Relaxed crystal structures

LiCu2As2 (C2/m), relaxed in r2SCAN:
{"group": "C2/m", "cell": {"a": 5.282, "b": 6.169, "c": 5.615, "beta": 116.34}, "sites": [["Li", "2a", 0, 0, 0], ["Cu", "4h", 0, 0.2105, 0.5], ["As", "4i", 0.4176, 0, 0.7604]]}

CeCuAsH (P-3m1), relaxed in r2SCAN:
{"group": "P-3m1", "cell": {"a": 4.135, "c": 8.821}, "sites": [["Ce", "1a", 0, 0, 0], ["Ce", "1b", 0, 0, 0.5], ["Cu", "2d", "1/3", "2/3", 0.2347], ["As", "2d", "1/3", "2/3", 0.7134], ["H", "2d", "1/3", "2/3", 0.0485]]}

CeCuAsH (P4/nmm), relaxed in r2SCAN:
{"group": "P4/nmm", "origin": 2, "cell": {"a": 4.064, "c": 7.74}, "sites": [["Ce", "2c", 0.25, 0.25, 0.1666], ["Cu", "2b", 0.75, 0.25, 0.5], ["As", "2c", 0.25, 0.25, 0.6883], ["H", "2a", 0.75, 0.25, 0]]}

LuMgCuAs2 (P3m1), relaxed in r2SCAN:
{"group": "P3m1", "cell": {"a": 4.109, "c": 6.806}, "sites": [["Lu", "1a", 0, 0, 0], ["Mg", "1b", "1/3", "2/3", 0.4008], ["Cu", "1c", "2/3", "1/3", 0.6718], ["As", "1b", "1/3", "2/3", 0.7758], ["As", "1c", "2/3", "1/3", 0.2512]]}

Ce2Cu2As3O (P4/nmm), relaxed in r2SCAN:
{"group": "P4/nmm", "origin": 2, "cell": {"a": 3.965, "c": 18.404}, "sites": [["Ce", "2c", 0.25, 0.25, 0.1301], ["Ce", "2c", 0.25, 0.25, 0.5672], ["Cu", "4f", 0.75, 0.25, 0.2731], ["As", "2a", 0.75, 0.25, 0], ["As", "2c", 0.25, 0.25, 0.3498], ["As", "2c", 0.25, 0.25, 0.8108], ["O", "2b", 0.75, 0.25, 0.5]]}

Ca3Cu2Pb2As4 (P-3m1), relaxed in r2SCAN:
{"group": "P-3m1", "cell": {"a": 4.171, "c": 17.777}, "sites": [["Ca", "1a", 0, 0, 0], ["Ca", "2c", 0, 0, 0.223], ["Cu", "2d", "1/3", "2/3", 0.113], ["Pb", "2d", "1/3", "2/3", 0.5913], ["As", "2d", "1/3", "2/3", 0.3238], ["As", "2d", "1/3", "2/3", 0.8887]]}

CaLa2Cu2Pb2As4 (P-3m1), relaxed in r2SCAN:
{"group": "P-3m1", "cell": {"a": 4.171, "c": 18.365}, "sites": [["Ca", "1a", 0, 0, 0], ["La", "2c", 0, 0, 0.2239], ["Cu", "2d", "1/3", "2/3", 0.1169], ["Pb", "2d", "1/3", "2/3", 0.5832], ["As", "2d", "1/3", "2/3", 0.3323], ["As", "2d", "1/3", "2/3", 0.8911]]}
